Orthorhombic CuAg3Mo2Te8 from first principles

This crystal was modelled from Cu2MoTe4 (P-42m; itself a constructed crystal) by replacing 75% of the Cu by Ag in an ordered pattern.

Structure relaxed by r2SCAN+rVV10 in the program VASP. Also run on that structure: the hybrid HSE06 (VASP) and the hybrid r2SCANh (VASP). Relaxed separately: rev-vdW-DF2 (Quantum ESPRESSO).

Computing times, on virtual CPUs of a shared Intel Xeon server
Method | k-points | One run
r2SCAN+rVV10 (VASP) | 4×4×4 | not given
rev-vdW-DF2 (Quantum ESPRESSO) | 4×4×4 | 8.1 min on 8 CPUs
r2SCANh (VASP) | 2×2×2 | not given
HSE06 (VASP) | 2×2×2 | not given
One run is the wall time to compute the 14-atom cell from scratch, at fixed geometry with those k-points, plus any analysis of its bands, orbitals and charges, which differs between methods.

Spin-orbit coupling is left out of the properties listed below, though the crystal holds Te. r2SCANh is a global hybrid on r2SCAN.

The crystal is orthorhombic (F222). Its primitive cell in extended XYZ format, in Å:
14
Lattice="-6.0763 5.9265 0 -6.0763 -5.9265 0 6.0763 0 6.0089" pbc="T T T"
Ag -3.038 0 5.992
Ag -3.038 0 0.017
Ag -6.076 -2.963 0
Cu -6.076 2.963 0
Mo -6.076 5.863 0
Mo -6.076 0.064 0
Te -4.7 -4.6 1.691
Te -4.674 1.532 1.593
Te -4.674 -1.532 4.416
Te 1.376 -1.327 4.318
Te -1.403 -1.532 1.593
Te -7.453 -1.327 1.691
Te -1.376 -4.6 4.318
Te -1.403 1.532 4.416

Method | Band gap (eV) | Formation energy (eV/atom) | Volume per atom (Å³)
r2SCAN+rVV10 | 0.12 | −0.050 | 30.91
HSE06 | 0.46 | n/a | n/a
rev-vdW-DF2 | 0.00 | 0.036 | 30.77
r2SCANh | 0.53 | n/a | n/a